WRuCu2 (Cmcm)

WRuCu2 was built from WRuIr2 (Cmcm; itself a constructed crystal) by replacing Ir by Cu.

We optimised the atoms and lattice with plane-wave PBEsol, keeping the symmetry. For comparison we relaxed it with the hybrid HSE06 and the machine-learned potential PET-MAD-S 1.6.

Computing times, on virtual CPUs of a shared AMD EPYC server
Method | k-points | One run
PBEsol | 8×8×9 | 57 s on 1 CPU
r2SCAN | 8×8×9 | 46 s on 1 CPU
HSE06 | 7×7×7 | 47 s on 6 CPUs
PET-MAD-S 1.6 | n/a | under 1 s on 1 CPU
One run is the wall time to compute the 8-atom cell from scratch, at fixed geometry with those k-points, plus any analysis of its bands, orbitals and charges, which differs between methods.

HSE06 tends to make a metal's bands too wide and its moments too large, so a GGA is often nearer to measurement. The density of states is a broadened average over interpolated bands, and can be 20% or more from the value at the Fermi level itself.

The crystal is orthorhombic (Cmcm). Its primitive cell in JSON:
{"lattice_angstrom": [[2.5408, -4.673, 0.0], [2.5408, 4.673, 0.0], [0.0, 0.0, 4.3889]], "species": ["Ru", "Ru", "W", "W", "Cu", "Cu", "Cu", "Cu"], "fractional": [[0.3227, 0.6773, 0.25], [0.6773, 0.3227, 0.75], [0.8209, 0.1791, 0.25], [0.1791, 0.8209, 0.75], [0.8224, 0.6823, 0.25], [0.1776, 0.3177, 0.75], [0.6823, 0.8224, 0.75], [0.3177, 0.1776, 0.25]]}

At 0 K, PBEsol finds it unstable against strain. In PBEsol it is unstable against its elements.

Method | Formation energy (eV/atom) | Volume per atom (Å³) | Density of states at E_F (states/eV per atom) | Highest phonon at Γ (cm⁻¹)
PBEsol | 0.207 | 13.03 | 0.65 | 248
HSE06 | 0.266 | 13.28 | 0.46 | n/a
PET-MAD-S 1.6 | 0.201 | 13.24 | n/a | 248

It has no band gap in PBEsol, and the states at the Fermi level are mainly W d and Ru d. It has none in HSE06 either.